Relaxed crystal structures

LaBiPdS5 (Pmmn), relaxed in r2SCAN+rVV10:
{"group": "Pmmn", "origin": 2, "cell": {"a": 4.011, "b": 5.399, "c": 16.215}, "sites": [["La", "2a", 0.25, 0.25, 0.1814], ["Bi", "2b", 0.25, 0.75, 0.4138], ["Pd", "2a", 0.25, 0.25, 0.9501], ["S", "2a", 0.25, 0.25, 0.4743], ["S", "2b", 0.25, 0.75, 0.1428], ["S", "2b", 0.25, 0.75, 0.9483], ["S", "4e", 0.25, 0.5557, 0.6971]]}

LaBiPdS5 (Pmc21), relaxed in r2SCAN+rVV10:
{"group": "Pmc2_1", "cell": {"a": 3.869, "b": 10.936, "c": 7.959}, "sites": [["La", "2b", 0.5, 0.0834, 0.074], ["Bi", "2b", 0.5, 0.4167, 0.839], ["Pd", "2a", 0, 0.7544, -0.0174], ["S", "2a", 0, 0.266, -0.0063], ["S", "2a", 0, 0.5549, 0.0915], ["S", "2a", 0, 0.9552, 0.8544], ["S", "2b", 0.5, 0.8059, 0.1598], ["S", "2b", 0.5, 0.6995, 0.8101]]}

LaBiPdS5 (P21/c), relaxed in r2SCAN+rVV10:
{"group": "P2_1/a", "cell": {"a": 5.93, "b": 11.112, "c": 10.844, "beta": 96.99}, "sites": [["La", "4e", 0.9276, 0.1234, 0.3252], ["Bi", "4e", 0.9357, 0.6251, 0.3317], ["Pd", "4e", -0.0014, 0.3365, 0.009], ["S", "4e", 0.4474, 0.1236, 0.4011], ["S", "4e", 0.5104, 0.6281, 0.3962], ["S", "4e", 0.6668, -0.0054, 0.1252], ["S", "4e", 0.7032, 0.303, 0.1379], ["S", "4e", 0.6855, 0.6644, 0.1029]]}

LaBiPdS5 (P21), relaxed in r2SCAN+rVV10:
{"group": "P2_1", "cell": {"a": 11.183, "b": 7.666, "c": 4.106, "beta": 94.22}, "sites": [["La", "2a", 0.0726, 0.074, 0.5227], ["Bi", "2a", 0.4064, 0.8054, 0.5155], ["Pd", "2a", 0.7593, 0.9753, 1.0048], ["S", "2a", 0.2628, 0.0231, 0.072], ["S", "2a", 0.5637, 0.0784, 0.9705], ["S", "2a", 0.9546, 0.8584, 0.007], ["S", "2a", 0.8132, 0.2035, 0.3788], ["S", "2a", 0.6982, 0.75, 0.6496]]}

LaBiPdS5 (Pc), relaxed in r2SCAN+rVV10:
{"group": "Pc", "cell": {"a": 4.101, "b": 11.212, "c": 7.63, "beta": 89.92}, "sites": [["La", "2a", 0.55, 0.0724, 0.074], ["Bi", "2a", 0.4566, 0.4064, 0.8064], ["Pd", "2a", 0.9962, 0.2397, 0.4763], ["S", "2a", 0.0651, 0.263, 0.0256], ["S", "2a", 0.9848, 0.4351, 0.5759], ["S", "2a", 0.0395, 0.0453, 0.3592], ["S", "2a", 0.6255, 0.1888, 0.7062], ["S", "2a", 0.3441, 0.2993, 0.2516]]}

LaBiPdS5 (P21), relaxed in r2SCAN+rVV10:
{"group": "P2_1", "cell": {"a": 11.28, "b": 7.49, "c": 4.11, "beta": 92.81}, "sites": [["La", "2a", 0.0757, 0.074, 0.4751], ["Bi", "2a", 0.4353, 0.9358, 0.4335], ["Pd", "2a", 0.7461, 0.9522, -0.0094], ["S", "2a", 0.236, 0.9188, 0.9529], ["S", "2a", 0.5573, 0.081, -0.034], ["S", "2a", 0.9447, 0.8539, -0.0013], ["S", "2a", 0.8022, 0.1919, 0.3395], ["S", "2a", 0.6884, 0.7458, 0.5723]]}

LaBiPdS5 (P21), relaxed in r2SCAN+rVV10:
{"group": "P2_1", "cell": {"a": 11.626, "b": 7.666, "c": 4.106, "beta": 73.6}, "sites": [["La", "2a", 0.0726, 0.074, 0.4501], ["Bi", "2a", 0.4064, 0.8054, 0.1091], ["Pd", "2a", 0.2407, 0.4753, 0.7545], ["S", "2a", 0.2628, 0.0231, 0.8092], ["S", "2a", 0.4363, 0.5784, 0.5932], ["S", "2a", 0.0454, 0.3584, 0.9475], ["S", "2a", 0.1868, 0.7035, 0.4344], ["S", "2a", 0.3018, 0.25, 0.0486]]}

LaBiPdS5 (P21/c), relaxed in r2SCAN+rVV10:
{"group": "P2_1/n", "cell": {"a": 7.346, "b": 11.264, "c": 8.497, "beta": 88.55}, "sites": [["La", "4e", 0.0987, 0.1949, 0.0226], ["Bi", "4e", 0.0609, 0.1728, 0.5498], ["Pd", "4e", 0.4761, -0.0124, 0.2398], ["S", "4e", 0.7199, 0.0379, 0.0719], ["S", "4e", 0.2593, 0.9393, 0.4499], ["S", "4e", 0.9494, -0.0022, 0.2026], ["S", "4e", 0.387, 0.1873, 0.2654], ["S", "4e", 0.5884, 0.7933, 0.2047]]}

LaBiPdS5 (P21/c), relaxed in r2SCAN+rVV10:
{"group": "P2_1/c", "cell": {"a": 4.115, "b": 7.672, "c": 24.9, "beta": 98.54}, "sites": [["La", "4e", 0.4771, 0.4338, 0.216], ["Bi", "4e", 0.2961, 0.1696, 0.0675], ["Pd", "4e", 0.8587, 0.8333, 0.1421], ["S", "4e", 0.9163, 0.3846, 0.1293], ["S", "4e", 0.7994, 0.9457, 0.0547], ["S", "4e", 0.9656, 0.7166, 0.2303], ["S", "4e", 0.5126, 1.0621, 0.1652], ["S", "4e", 0.1748, 0.6104, 0.1135]]}

La2PdS5 (P21), relaxed in r2SCAN+rVV10:
{"group": "P2_1", "cell": {"a": 11.223, "b": 7.447, "c": 4.15, "beta": 93.55}, "sites": [["La", "2a", 0.0695, 0.074, 0.5109], ["La", "2a", 0.4181, 0.8469, 0.5197], ["Pd", "2a", 0.7536, 0.981, 1.0065], ["S", "2a", 0.2579, 0.011, 0.0357], ["S", "2a", 0.5519, 0.0726, 0.9978], ["S", "2a", 0.9485, 0.8633, 0.0044], ["S", "2a", 0.8147, 0.2015, 0.3986], ["S", "2a", 0.6973, 0.7385, 0.6636]]}

LaBiPdS5 (Pca21), relaxed in r2SCAN+rVV10:
{"group": "Pca2_1", "cell": {"a": 22.36, "b": 4.106, "c": 7.644}, "sites": [["La", "4a", 0.036, 0.0092, 0], ["Bi", "4a", 0.2032, 0.915, 0.2666], ["Pd", "4a", 0.1199, 0.4468, 0.5984], ["S", "4a", 0.0223, 0.484, 0.7153], ["S", "4a", 0.0941, 0.0812, 0.3693], ["S", "4a", 0.1314, 0.5226, 0.0488], ["S", "4a", 0.1495, 0.7979, 0.822], ["S", "4a", 0.2175, 0.4437, 0.4966]]}
